Relaxed structures from a DFT study of these cases:
- the reaction Ru(tmm)(CO)3 → Ru(tmm)(CO)2* + CO (Ru(tmm)(CO)3 = tricarbonyl(trimethylenemethane)ruthenium) on amorphous Ta2O5 with 4.7 OH per nm²
- the reaction O-H* + Ru(tmm)(CO)3 → O-Ru(CO)3(tmm·H)* (Ru(tmm)(CO)3 = tricarbonyl(trimethylenemethane)ruthenium) on amorphous Ta2O5 with 4.7 OH per nm²
- tricarbonyl(trimethylenemethane)ruthenium adsorbed on amorphous Ta2O5 with 4.7 OH per nm²

They can include metastable forms and reference structures, such as a clean host or a free molecule. Learned potentials proposed many of the starting structures, and made any amorphous part.

A slab (C7H18O69RuTa24), relaxed in r2SCAN+rVV10 with the first 49 atoms held:
119
Lattice="11.1278 0 0 -0.443 11.4116 0 0 0 32.5" pbc="T T F"
H 3.724 9.519 6
H 2.882 7.387 6.176
O 2.842 9.295 6.318
O 2.924 6.495 6.567
H 0.595 9.244 6.573
H 1.854 0.684 7.546
O 0.745 9.534 7.479
H 6.773 5.905 7.679
O 9.882 7.999 7.74
O 7.698 6.181 7.752
O 4.599 10.292 7.785
O 2.536 0.328 8.125
O 4.84 5.154 8.054
Ta 2.679 9.712 8.248
Ta 3.183 6.081 8.387
O 7.596 0.341 8.471
O 9.711 10.951 8.577
H 5.228 4.592 8.747
O 1.61 5.16 8.701
O 10.525 2.332 8.774
O 10.202 5.142 8.752
Ta 9.133 6.652 8.841
O 3.209 7.957 8.753
Ta 5.841 0.005 9.033
O 1.934 2.64 8.963
Ta 10.502 9.309 9.037
O 4.866 1.625 9.154
Ta 9.224 1.087 9.33
Ta 0.372 3.85 9.551
O 7.918 2.576 9.663
O 1.227 9.526 9.707
Ta 3.028 1.444 9.814
O 8.508 8.423 9.819
O 3.427 10.754 9.916
O -0.254 7.551 10.128
O 3.652 5.792 10.381
O 8.093 5.994 10.474
O 5.946 4.169 10.618
O 5.814 10.594 10.649
Ta 7.89 4.029 10.814
O 9.86 3.814 10.904
O 9.649 0.663 11.041
O 5.704 8.032 10.97
O 10.435 9.963 11.014
O 1.763 1.004 11.234
O 3.557 2.826 11.165
O 1.224 3.877 11.188
Ta 7.494 7.897 11.373
O 2.809 8.551 11.393
Ta 0.81 8.426 11.548
Ta 4.328 4.614 11.554
Ta 4.377 9.512 11.613
Ta -0.208 11.402 12.216
O 1.219 6.762 12.409
O 7.708 9.417 12.448
O 3.773 11.209 12.52
O -0.037 2.031 12.562
O 8.015 3.507 12.586
Ta 1.956 2.717 12.711
O 10.204 8.108 12.723
O 0.995 9.985 12.722
O 2.918 4.598 12.947
O 5.371 5.508 12.901
Ta 10.049 3.601 12.965
O 9.954 5.44 12.984
O 7.686 6.826 12.997
O 4.82 8.996 13.345
O 3.57 2.293 13.691
O 9.692 11.122 13.687
O 1.632 0.867 13.767
O 0.794 3.921 13.84
Ta 1.752 5.841 14.024
Ta 3.485 0.383 14.089
Ta 9.653 7.022 14.086
Ta 8.193 10.148 14.15
O 3.069 7.158 14.227
O 6.684 11.271 14.239
Ta 6.48 5.967 14.339
O 9.415 3.182 14.749
O 0.146 6.64 14.915
O 8.608 8.472 14.95
O 2.921 10.078 15.015
O 8.336 5.69 15.146
Ta 4.007 8.534 15.154
O 6.289 4.325 15.312
O 5.659 7.263 15.288
O 4.824 0.799 15.489
O 0.124 9.567 15.704
O 2.336 5.262 15.82
H 1.215 1.976 15.88
Ta 8.044 3.796 15.87
Ta 6.539 0.353 16.062
O 7.388 2.041 16.177
O 5.407 9.708 16.166
O 8.016 10.769 16.158
H 1.869 4.569 16.298
H 10.104 1.441 16.64
H 6.057 9.123 16.574
C 0.333 10.301 16.553
H 2.947 6.909 16.777
O 3.301 7.818 16.769
C 1.561 1.984 16.907
H 8.433 10.364 16.923
H 2.572 2.336 17.083
O 8.581 4.239 17.618
C 10.459 1.472 17.664
C 0.584 2.111 17.944
Ru 1.053 0.085 18.027
O 6.447 0.204 17.97
H 9.121 3.687 18.193
H 9.7 1.414 18.438
C 2.369 10.872 18.431
H 5.473 10.976 18.45
O 3.41 10.495 18.721
C 1.072 1.949 19.277
C -0.26 10.386 19.309
H 2.066 2.308 19.515
H 0.365 1.927 20.097
O 10.321 9.754 20.09

A slab (C7H18O69RuTa24), relaxed in r2SCAN+rVV10 with the first 49 atoms held:
119
Lattice="11.1278 0 0 -0.443 11.4116 0 0 0 32.5" pbc="T T F"
H 3.724 9.519 6
H 2.882 7.387 6.176
O 2.842 9.295 6.318
O 2.924 6.495 6.567
H 0.595 9.244 6.573
H 1.854 0.684 7.546
O 0.745 9.534 7.479
H 6.773 5.905 7.679
O 9.882 7.999 7.74
O 7.698 6.181 7.752
O 4.599 10.292 7.785
O 2.536 0.328 8.125
O 4.84 5.154 8.054
Ta 2.679 9.712 8.248
Ta 3.183 6.081 8.387
O 7.596 0.341 8.471
O 9.711 10.951 8.577
H 5.228 4.592 8.747
O 1.61 5.16 8.701
O 10.525 2.332 8.774
O 10.202 5.142 8.752
Ta 9.133 6.652 8.841
O 3.209 7.957 8.753
Ta 5.841 0.005 9.033
O 1.934 2.64 8.963
Ta 10.502 9.309 9.037
O 4.866 1.625 9.154
Ta 9.224 1.087 9.33
Ta 0.372 3.85 9.551
O 7.918 2.576 9.663
O 1.227 9.526 9.707
Ta 3.028 1.444 9.814
O 8.508 8.423 9.819
O 3.427 10.754 9.916
O -0.254 7.551 10.128
O 3.652 5.792 10.381
O 8.093 5.994 10.474
O 5.946 4.169 10.618
O 5.814 10.594 10.649
Ta 7.89 4.029 10.814
O 9.86 3.814 10.904
O 9.649 0.663 11.041
O 5.704 8.032 10.97
O 10.435 9.963 11.014
O 1.763 1.004 11.234
O 3.557 2.826 11.165
O 1.224 3.877 11.188
Ta 7.494 7.897 11.373
O 2.809 8.551 11.393
Ta 0.812 8.42 11.545
Ta 4.327 4.613 11.553
Ta 4.377 9.516 11.611
Ta -0.205 11.4 12.217
O 1.212 6.745 12.383
O 7.704 9.414 12.455
O 3.77 11.209 12.514
O -0.038 2.027 12.565
O 8.013 3.508 12.585
Ta 1.953 2.72 12.715
O 10.201 8.1 12.713
O 0.987 9.978 12.731
O 2.916 4.603 12.942
O 5.371 5.518 12.892
Ta 10.047 3.595 12.97
O 9.956 5.435 13.002
O 7.69 6.83 13.004
O 4.828 9.002 13.342
O 3.579 2.297 13.674
O 9.698 11.116 13.697
O 1.636 0.873 13.777
O 0.793 3.925 13.838
Ta 1.747 5.847 14.015
Ta 3.49 0.393 14.083
Ta 9.656 7.026 14.086
O 3.033 7.202 14.189
Ta 8.187 10.16 14.152
O 6.686 11.295 14.24
Ta 6.48 5.966 14.333
O 9.405 3.181 14.747
O 0.159 6.679 14.921
O 8.65 8.49 14.959
O 2.902 10.082 15.006
Ta 3.99 8.544 15.137
O 8.331 5.698 15.168
O 6.291 4.301 15.27
O 5.64 7.25 15.28
O 4.827 0.799 15.477
O 2.404 5.261 15.772
Ta 8.029 3.78 15.87
H 0.186 10.733 15.877
Ta 6.534 0.351 16.075
O 5.395 9.706 16.147
O 7.382 2.043 16.244
H 2.289 4.386 16.152
O 7.969 10.741 16.155
H 6.05 9.121 16.546
H 2.983 6.873 16.741
O 3.286 7.801 16.746
H 0.858 9.208 16.664
O 2.448 2.323 16.758
C 0.341 10.153 16.781
H 8.45 10.407 16.919
H 10.37 0.885 17.197
C 2.183 1.434 17.434
O 8.611 4.23 17.607
H 8.927 5.088 17.9
C 10.589 10.342 17.889
O 6.397 0.176 17.972
C 10.558 0.276 18.074
H 5.533 10.881 18.467
Ru 1.153 11.377 18.496
C 2.817 10.47 18.758
H 9.962 0.509 18.949
H 0.323 8.703 19.019
O 3.788 9.909 18.989
C -0.164 9.668 19.095
H 10.393 9.852 19.997
C 1.618 0.867 20.184
O 1.588 1.403 21.194

A slab (C7H18O69RuTa24), relaxed in r2SCAN+rVV10 with the first 49 atoms held:
119
Lattice="11.1278 0 0 -0.443 11.4116 0 0 0 32.5" pbc="T T F"
H 3.724 9.519 6
H 2.882 7.387 6.176
O 2.842 9.295 6.318
O 2.924 6.495 6.567
H 0.595 9.244 6.573
H 1.854 0.684 7.546
O 0.745 9.534 7.479
H 6.773 5.905 7.679
O 9.882 7.999 7.74
O 7.698 6.181 7.752
O 4.599 10.292 7.785
O 2.536 0.328 8.125
O 4.84 5.154 8.054
Ta 2.679 9.712 8.248
Ta 3.183 6.081 8.387
O 7.596 0.341 8.471
O 9.711 10.951 8.577
H 5.228 4.592 8.747
O 1.61 5.16 8.701
O 10.525 2.332 8.774
O 10.202 5.142 8.752
Ta 9.133 6.652 8.841
O 3.209 7.957 8.753
Ta 5.841 0.005 9.033
O 1.934 2.64 8.963
Ta 10.502 9.309 9.037
O 4.866 1.625 9.154
Ta 9.224 1.087 9.33
Ta 0.372 3.85 9.551
O 7.918 2.576 9.663
O 1.227 9.526 9.707
Ta 3.028 1.444 9.814
O 8.508 8.423 9.819
O 3.427 10.754 9.916
O -0.254 7.551 10.128
O 3.652 5.792 10.381
O 8.093 5.994 10.474
O 5.946 4.169 10.618
O 5.814 10.594 10.649
Ta 7.89 4.029 10.814
O 9.86 3.814 10.904
O 9.649 0.663 11.041
O 5.704 8.032 10.97
O 10.435 9.963 11.014
O 1.763 1.004 11.234
O 3.557 2.826 11.165
O 1.224 3.877 11.188
Ta 7.494 7.897 11.373
O 2.809 8.551 11.393
Ta 0.809 8.428 11.543
Ta 4.326 4.611 11.551
Ta 4.378 9.511 11.608
Ta -0.209 11.404 12.218
O 1.218 6.761 12.405
O 7.695 9.414 12.455
O 3.763 11.195 12.521
O -0.039 2.032 12.566
O 8.01 3.514 12.589
Ta 1.953 2.717 12.72
O 10.194 8.093 12.698
O 0.984 9.978 12.733
O 5.374 5.509 12.885
Ta 10.038 3.591 12.984
O 2.92 4.598 12.954
O 9.972 5.429 12.999
O 7.698 6.82 12.991
O 4.831 8.99 13.337
O 3.572 2.277 13.68
O 9.686 11.119 13.686
O 1.626 0.867 13.779
O 0.796 3.922 13.849
Ta 1.745 5.845 14.015
Ta 3.477 0.368 14.091
Ta 9.645 7.024 14.075
O 3.069 7.154 14.22
Ta 8.173 10.173 14.151
O 6.667 11.303 14.239
Ta 6.495 5.948 14.319
O 9.399 3.177 14.761
O 0.148 6.696 14.918
O 8.648 8.499 14.943
O 2.912 10.056 15.024
O 8.335 5.688 15.146
Ta 4.024 8.527 15.138
O 6.295 4.289 15.273
O 5.687 7.251 15.255
O 4.822 0.789 15.474
O 2.325 5.292 15.828
Ta 8.02 3.78 15.89
H -0.28 9.506 15.919
Ta 6.532 0.352 16.081
O 5.443 9.682 16.125
O 7.997 10.779 16.147
O 7.372 2.041 16.285
H 1.875 4.593 16.31
H 6.116 9.094 16.491
H -0.098 11.252 16.458
H 3.07 6.835 16.743
C -0.02 10.2 16.708
O 3.422 7.746 16.766
H 8.526 10.42 16.876
H 0.61 7.68 17.272
O 8.592 4.316 17.6
C 0.944 9.78 17.674
H 8.575 5.223 17.926
O 6.317 0.124 17.967
O 8.258 7.502 17.982
C 0.872 8.401 18.037
C 8.976 8.362 18.247
H 5.49 10.781 18.418
H 1.542 0.34 18.567
Ru 10.285 9.654 18.741
H 1.508 8.043 18.836
C 1.153 10.686 18.758
C 9.273 11.266 19.065
O 9.194 0.85 19.266
H 1.785 10.38 19.582
C 10.358 9.102 20.572
O 10.445 8.769 21.662

A slab (C7H18O69RuTa24), relaxed in r2SCAN+rVV10 with the first 49 atoms held:
119
Lattice="11.1278 0 0 -0.443 11.4116 0 0 0 32.5" pbc="T T F"
H 3.724 9.519 6
H 2.882 7.387 6.176
O 2.842 9.295 6.318
O 2.924 6.495 6.567
H 0.595 9.244 6.573
H 1.854 0.684 7.546
O 0.745 9.534 7.479
H 6.773 5.905 7.679
O 9.882 7.999 7.74
O 7.698 6.181 7.752
O 4.599 10.292 7.785
O 2.536 0.328 8.125
O 4.84 5.154 8.054
Ta 2.679 9.712 8.248
Ta 3.183 6.081 8.387
O 7.596 0.341 8.471
O 9.711 10.951 8.577
H 5.228 4.592 8.747
O 1.61 5.16 8.701
O 10.525 2.332 8.774
O 10.202 5.142 8.752
Ta 9.133 6.652 8.841
O 3.209 7.957 8.753
Ta 5.841 0.005 9.033
O 1.934 2.64 8.963
Ta 10.502 9.309 9.037
O 4.866 1.625 9.154
Ta 9.224 1.087 9.33
Ta 0.372 3.85 9.551
O 7.918 2.576 9.663
O 1.227 9.526 9.707
Ta 3.028 1.444 9.814
O 8.508 8.423 9.819
O 3.427 10.754 9.916
O -0.254 7.551 10.128
O 3.652 5.792 10.381
O 8.093 5.994 10.474
O 5.946 4.169 10.618
O 5.814 10.594 10.649
Ta 7.89 4.029 10.814
O 9.86 3.814 10.904
O 9.649 0.663 11.041
O 5.704 8.032 10.97
O 10.435 9.963 11.014
O 1.763 1.004 11.234
O 3.557 2.826 11.165
O 1.224 3.877 11.188
Ta 7.494 7.897 11.373
O 2.809 8.551 11.393
Ta 0.81 8.423 11.549
Ta 4.328 4.615 11.553
Ta 4.377 9.512 11.613
Ta -0.207 11.4 12.218
O 1.217 6.759 12.409
O 7.707 9.412 12.457
O 3.777 11.208 12.525
O -0.038 2.029 12.565
O 8.012 3.504 12.583
Ta 1.955 2.715 12.71
O 10.205 8.107 12.727
O 0.995 9.982 12.722
O 2.918 4.599 12.946
O 5.369 5.521 12.892
Ta 10.047 3.598 12.968
O 9.949 5.437 12.989
O 7.691 6.823 12.999
O 4.823 8.989 13.344
O 3.57 2.295 13.693
O 9.692 11.119 13.688
O 1.637 0.864 13.762
O 0.793 3.919 13.839
Ta 1.75 5.837 14.027
Ta 3.491 0.386 14.092
Ta 9.652 7.021 14.087
O 3.057 7.164 14.231
Ta 8.193 10.15 14.159
Ta 6.484 5.961 14.33
O 6.691 11.278 14.254
O 9.403 3.189 14.745
O 0.142 6.632 14.922
O 8.61 8.471 14.958
O 2.932 10.08 15.016
O 8.33 5.692 15.165
Ta 4.011 8.531 15.152
O 6.292 4.291 15.26
O 5.655 7.242 15.289
O 4.839 0.801 15.486
O 0.146 9.56 15.702
O 2.352 5.247 15.811
H 1.476 1.949 15.859
Ta 8.025 3.781 15.874
Ta 6.543 0.347 16.085
O 5.423 9.696 16.153
O 8.022 10.777 16.169
O 7.387 2.041 16.252
H 1.947 4.503 16.268
H 10.313 1.512 16.472
C 0.376 10.297 16.543
H 6.069 9.114 16.57
H 2.966 6.907 16.788
O 3.316 7.817 16.775
C 1.76 1.948 16.904
H 8.475 10.418 16.937
H 2.772 2.26 17.14
C 10.594 1.542 17.518
O 8.569 4.26 17.616
C 0.721 2.132 17.871
H 8.87 5.125 17.903
Ru 1.098 0.088 18.009
O 6.397 0.166 17.981
H 9.78 1.565 18.234
C 2.372 10.817 18.501
H 5.425 10.935 18.459
O 3.394 10.418 18.828
C 1.116 1.972 19.234
C -0.347 10.456 19.245
H 2.108 2.289 19.53
H 0.356 1.992 20.004
O 10.147 9.858 19.988

A slab (C7H18O69RuTa24), relaxed in r2SCAN+rVV10 with the first 49 atoms held:
119
Lattice="11.1278 0 0 -0.443 11.4116 0 0 0 32.5" pbc="T T F"
H 3.724 9.519 6
H 2.882 7.387 6.176
O 2.842 9.295 6.318
O 2.924 6.495 6.567
H 0.595 9.244 6.573
H 1.854 0.684 7.546
O 0.745 9.534 7.479
H 6.773 5.905 7.679
O 9.882 7.999 7.74
O 7.698 6.181 7.752
O 4.599 10.292 7.785
O 2.536 0.328 8.125
O 4.84 5.154 8.054
Ta 2.679 9.712 8.248
Ta 3.183 6.081 8.387
O 7.596 0.341 8.471
O 9.711 10.951 8.577
H 5.228 4.592 8.747
O 1.61 5.16 8.701
O 10.525 2.332 8.774
O 10.202 5.142 8.752
Ta 9.133 6.652 8.841
O 3.209 7.957 8.753
Ta 5.841 0.005 9.033
O 1.934 2.64 8.963
Ta 10.502 9.309 9.037
O 4.866 1.625 9.154
Ta 9.224 1.087 9.33
Ta 0.372 3.85 9.551
O 7.918 2.576 9.663
O 1.227 9.526 9.707
Ta 3.028 1.444 9.814
O 8.508 8.423 9.819
O 3.427 10.754 9.916
O -0.254 7.551 10.128
O 3.652 5.792 10.381
O 8.093 5.994 10.474
O 5.946 4.169 10.618
O 5.814 10.594 10.649
Ta 7.89 4.029 10.814
O 9.86 3.814 10.904
O 9.649 0.663 11.041
O 5.704 8.032 10.97
O 10.435 9.963 11.014
O 1.763 1.004 11.234
O 3.557 2.826 11.165
O 1.224 3.877 11.188
Ta 7.494 7.897 11.373
O 2.809 8.551 11.393
Ta 4.32 4.613 11.558
Ta 0.808 8.417 11.556
Ta 4.374 9.522 11.602
Ta -0.206 11.399 12.213
O 1.234 6.796 12.474
O 7.684 9.412 12.462
O 3.765 11.199 12.511
O -0.041 2.027 12.559
O 8.003 3.494 12.583
Ta 1.958 2.712 12.714
O 10.172 8.087 12.686
O 0.986 9.975 12.725
O 5.363 5.511 12.896
Ta 10.022 3.57 12.975
O 2.906 4.599 12.957
O 9.961 5.412 12.992
O 7.677 6.808 12.995
O 4.857 9.025 13.347
O 3.58 2.28 13.665
O 9.692 11.113 13.677
O 1.629 0.87 13.769
O 0.779 3.906 13.847
Ta 3.472 0.371 14.084
Ta 1.681 5.774 14.072
Ta 9.619 7.011 14.055
Ta 8.187 10.172 14.15
O 6.725 11.367 14.233
Ta 6.476 5.941 14.339
O 3.02 7.163 14.273
O 9.377 3.159 14.751
O 0.095 6.659 14.936
O 8.626 8.478 14.932
O 2.905 10.052 14.962
Ta 3.997 8.505 15.08
O 8.319 5.677 15.169
O 6.273 4.277 15.27
O 5.64 7.229 15.286
O 4.807 0.777 15.488
O 2.272 5.257 15.816
O 0.154 9.824 15.828
Ta 8.003 3.743 15.886
Ta 6.517 0.306 16.06
O 5.41 9.72 16.129
O 8.016 10.733 16.152
O 7.344 2.018 16.284
H 2.694 5.864 16.439
H 5.928 9.179 16.734
O 3.379 7.916 16.836
C -0.206 9.525 16.867
H 8.341 10.182 16.877
H 8.205 7.832 17.113
H 10.347 6.549 17.215
O 8.536 4.213 17.626
H 3.454 8.393 17.665
H 8.98 5.019 17.918
O 6.484 0.055 17.983
C 8.344 8.085 18.159
C 10.385 6.782 18.274
H 7.008 0.615 18.562
Ru 10.354 8.995 18.626
H 7.514 8.572 18.663
H 0.017 6.264 18.846
C 9.225 7.282 18.954
C 9.709 10.704 19.19
C 0.997 9.115 19.328
O 9.707 0.291 19.528
O 2.072 9.139 19.721
C 9.458 7.765 20.278
H 8.647 8.254 20.804
H 10.196 7.267 20.894

A slab (C7H18O69RuTa24), relaxed in r2SCAN+rVV10 with the first 49 atoms held:
119
Lattice="11.1278 0 0 -0.443 11.4116 0 0 0 32.5" pbc="T T F"
H 3.724 9.519 6
H 2.882 7.387 6.176
O 2.842 9.295 6.318
O 2.924 6.495 6.567
H 0.595 9.244 6.573
H 1.854 0.684 7.546
O 0.745 9.534 7.479
H 6.773 5.905 7.679
O 9.882 7.999 7.74
O 7.698 6.181 7.752
O 4.599 10.292 7.785
O 2.536 0.328 8.125
O 4.84 5.154 8.054
Ta 2.679 9.712 8.248
Ta 3.183 6.081 8.387
O 7.596 0.341 8.471
O 9.711 10.951 8.577
H 5.228 4.592 8.747
O 1.61 5.16 8.701
O 10.525 2.332 8.774
O 10.202 5.142 8.752
Ta 9.133 6.652 8.841
O 3.209 7.957 8.753
Ta 5.841 0.005 9.033
O 1.934 2.64 8.963
Ta 10.502 9.309 9.037
O 4.866 1.625 9.154
Ta 9.224 1.087 9.33
Ta 0.372 3.85 9.551
O 7.918 2.576 9.663
O 1.227 9.526 9.707
Ta 3.028 1.444 9.814
O 8.508 8.423 9.819
O 3.427 10.754 9.916
O -0.254 7.551 10.128
O 3.652 5.792 10.381
O 8.093 5.994 10.474
O 5.946 4.169 10.618
O 5.814 10.594 10.649
Ta 7.89 4.029 10.814
O 9.86 3.814 10.904
O 9.649 0.663 11.041
O 5.704 8.032 10.97
O 10.435 9.963 11.014
O 1.763 1.004 11.234
O 3.557 2.826 11.165
O 1.224 3.877 11.188
Ta 7.494 7.897 11.373
O 2.809 8.551 11.393
Ta 0.817 8.42 11.543
Ta 4.326 4.609 11.55
Ta 4.37 9.529 11.619
Ta -0.197 11.401 12.211
O 1.226 6.729 12.364
O 7.724 9.406 12.464
O -0.054 2.03 12.551
O 8.009 3.515 12.588
O 3.739 11.207 12.557
Ta 1.942 2.712 12.716
O 10.232 8.1 12.741
O 1.001 9.975 12.719
O 2.919 4.606 12.945
O 5.384 5.483 12.901
Ta 10.043 3.595 12.967
O 9.962 5.438 12.985
O 7.704 6.829 13.005
O 4.836 9.011 13.342
O 1.617 0.868 13.725
O 3.536 2.311 13.742
O 9.73 11.102 13.701
O 0.782 3.923 13.822
Ta 1.745 5.85 14
Ta 3.455 0.389 14.13
Ta 9.667 7.008 14.093
O 2.989 7.263 14.184
Ta 8.231 10.145 14.157
O 6.76 11.315 14.24
Ta 6.5 5.942 14.329
O 9.402 3.179 14.755
O 0.172 6.629 14.933
O 8.668 8.472 14.977
Ta 4 8.541 15.136
O 2.917 10.088 15.058
O 8.353 5.68 15.152
O 5.647 7.232 15.25
O 6.307 4.305 15.322
O 4.899 0.804 15.431
O 2.461 5.216 15.72
Ta 8.062 3.782 15.904
H 2.932 4.403 15.923
Ta 6.579 0.347 16.058
O 5.463 9.685 16.104
O 8.044 10.749 16.174
O 7.382 2.046 16.29
H 6.142 9.078 16.423
O 2.299 1.14 16.46
H 3.016 6.86 16.72
O 3.381 7.762 16.769
H 8.439 10.297 16.922
C 2.373 1.873 17.343
H 4.947 3.569 17.355
O 8.613 4.258 17.631
H 4.235 5.195 17.837
H 9.424 4.714 17.887
O 6.353 0.113 17.96
O 0.303 5.043 18.004
C 4.381 4.148 18.076
C 1.159 4.317 18.242
H 5.506 10.746 18.349
Ru 2.522 3.094 18.793
H 5.036 1.722 18.992
C 4.391 3.746 19.447
C 4.451 2.337 19.666
C 1.405 2.136 20.017
H 3.304 5.508 20.095
C 3.484 4.458 20.292
H 4.337 1.967 20.678
O 0.78 1.553 20.776
H 3.363 4.135 21.318

A slab (H12O66Ta24), relaxed in r2SCAN+rVV10 with the first 49 atoms held:
102
Lattice="11.1278 0 0 -0.443 11.4116 0 0 0 32.5" pbc="T T F"
H 3.724 9.519 6
H 2.882 7.387 6.176
O 2.842 9.295 6.318
O 2.924 6.495 6.567
H 0.595 9.244 6.573
H 1.854 0.684 7.546
O 0.745 9.534 7.479
H 6.773 5.905 7.679
O 9.882 7.999 7.74
O 7.698 6.181 7.752
O 4.599 10.292 7.785
O 2.536 0.328 8.125
O 4.84 5.154 8.054
Ta 2.679 9.712 8.248
Ta 3.183 6.081 8.387
O 7.596 0.341 8.471
O 9.711 10.951 8.577
H 5.228 4.592 8.747
O 1.61 5.16 8.701
O 10.525 2.332 8.774
O 10.202 5.142 8.752
Ta 9.133 6.652 8.841
O 3.209 7.957 8.753
Ta 5.841 0.005 9.033
O 1.934 2.64 8.963
Ta 10.502 9.309 9.037
O 4.866 1.625 9.154
Ta 9.224 1.087 9.33
Ta 0.372 3.85 9.551
O 7.918 2.576 9.663
O 1.227 9.526 9.707
Ta 3.028 1.444 9.814
O 8.508 8.423 9.819
O 3.427 10.754 9.916
O -0.254 7.551 10.128
O 3.652 5.792 10.381
O 8.093 5.994 10.474
O 5.946 4.169 10.618
O 5.814 10.594 10.649
Ta 7.89 4.029 10.814
O 9.86 3.814 10.904
O 9.649 0.663 11.041
O 5.704 8.032 10.97
O 10.435 9.963 11.014
O 1.763 1.004 11.234
O 3.557 2.826 11.165
O 1.224 3.877 11.188
Ta 7.494 7.897 11.373
O 2.809 8.551 11.393
Ta 0.81 8.427 11.545
Ta 4.328 4.613 11.552
Ta 4.377 9.512 11.611
Ta -0.207 11.405 12.215
O 1.217 6.758 12.4
O 7.703 9.411 12.463
O 3.76 11.204 12.509
O -0.042 2.031 12.559
O 8.009 3.508 12.586
Ta 1.953 2.717 12.716
O 10.202 8.101 12.716
O 0.994 9.984 12.723
O 5.369 5.526 12.885
Ta 10.042 3.595 12.975
O 2.923 4.594 12.951
O 9.952 5.433 12.998
O 7.693 6.829 13.002
O 4.823 9.003 13.342
O 3.569 2.278 13.681
O 9.7 11.111 13.692
O 1.62 0.872 13.77
O 0.792 3.926 13.839
Ta 1.751 5.842 14.013
Ta 3.464 0.367 14.077
Ta 9.654 7.023 14.086
O 3.075 7.155 14.206
Ta 8.196 10.158 14.156
O 6.698 11.302 14.243
Ta 6.479 5.965 14.327
O 9.402 3.171 14.75
O 0.154 6.669 14.91
O 8.652 8.492 14.967
O 2.893 10.063 15.01
Ta 3.995 8.531 15.145
O 8.327 5.687 15.16
O 6.276 4.302 15.263
O 5.664 7.262 15.276
O 4.814 0.782 15.466
O 2.338 5.281 15.816
Ta 8.017 3.786 15.859
Ta 6.52 0.35 16.059
O 5.411 9.698 16.14
O 7.356 2.046 16.226
O 7.994 10.757 16.171
H 1.865 4.611 16.314
H 6.087 9.101 16.485
H 2.977 6.876 16.759
O 3.332 7.786 16.76
H 8.39 10.301 16.917
O 8.543 4.232 17.617
O 6.364 0.173 17.967
H 8.504 3.655 18.383
H 5.492 10.86 18.425

A slab (H12O66Ta24), relaxed in r2SCAN+rVV10 with the first 49 atoms held:
102
Lattice="11.1278 0 0 -0.443 11.4116 0 0 0 32.5" pbc="T T F"
H 3.724 9.519 6
H 2.882 7.387 6.176
O 2.842 9.295 6.318
O 2.924 6.495 6.567
H 0.595 9.244 6.573
H 1.854 0.684 7.546
O 0.745 9.534 7.479
H 6.773 5.905 7.679
O 9.882 7.999 7.74
O 7.698 6.181 7.752
O 4.599 10.292 7.785
O 2.536 0.328 8.125
O 4.84 5.154 8.054
Ta 2.679 9.712 8.248
Ta 3.183 6.081 8.387
O 7.596 0.341 8.471
O 9.711 10.951 8.577
H 5.228 4.592 8.747
O 1.61 5.16 8.701
O 10.525 2.332 8.774
O 10.202 5.142 8.752
Ta 9.133 6.652 8.841
O 3.209 7.957 8.753
Ta 5.841 0.005 9.033
O 1.934 2.64 8.963
Ta 10.502 9.309 9.037
O 4.866 1.625 9.154
Ta 9.224 1.087 9.33
Ta 0.372 3.85 9.551
O 7.918 2.576 9.663
O 1.227 9.526 9.707
Ta 3.028 1.444 9.814
O 8.508 8.423 9.819
O 3.427 10.754 9.916
O -0.254 7.551 10.128
O 3.652 5.792 10.381
O 8.093 5.994 10.474
O 5.946 4.169 10.618
O 5.814 10.594 10.649
Ta 7.89 4.029 10.814
O 9.86 3.814 10.904
O 9.649 0.663 11.041
O 5.704 8.032 10.97
O 10.435 9.963 11.014
O 1.763 1.004 11.234
O 3.557 2.826 11.165
O 1.224 3.877 11.188
Ta 7.494 7.897 11.373
O 2.809 8.551 11.393
Ta 0.811 8.426 11.545
Ta 4.327 4.612 11.552
Ta 4.377 9.513 11.611
Ta -0.206 11.403 12.217
O 1.215 6.757 12.4
O 7.701 9.409 12.468
O 3.765 11.205 12.512
O -0.041 2.03 12.562
O 8.01 3.507 12.584
Ta 1.954 2.716 12.717
O 10.2 8.1 12.714
O 0.993 9.982 12.724
O 2.92 4.596 12.949
O 5.372 5.517 12.888
Ta 10.042 3.594 12.972
O 9.954 5.433 12.997
O 7.694 6.826 13.001
O 4.823 8.997 13.341
O 3.572 2.283 13.683
O 9.7 11.11 13.692
O 1.628 0.871 13.77
O 0.791 3.924 13.84
Ta 1.748 5.841 14.015
Ta 3.475 0.372 14.082
Ta 9.651 7.023 14.084
O 3.065 7.159 14.211
Ta 8.194 10.16 14.16
Ta 6.485 5.957 14.327
O 6.704 11.308 14.254
O 9.394 3.175 14.746
O 0.149 6.665 14.915
O 8.654 8.491 14.971
O 2.899 10.067 15.013
Ta 3.997 8.532 15.145
O 8.33 5.692 15.167
O 6.292 4.29 15.262
O 5.661 7.248 15.275
O 4.825 0.786 15.467
O 2.347 5.273 15.81
Ta 8.023 3.772 15.874
Ta 6.527 0.35 16.078
O 5.425 9.689 16.124
O 7.998 10.76 16.177
O 7.366 2.041 16.274
H 1.924 4.554 16.286
H 6.101 9.093 16.468
H 2.991 6.878 16.769
O 3.341 7.789 16.765
H 8.412 10.334 16.932
O 8.607 4.246 17.604
H 8.863 5.12 17.904
O 6.333 0.135 17.971
H 5.46 10.819 18.424
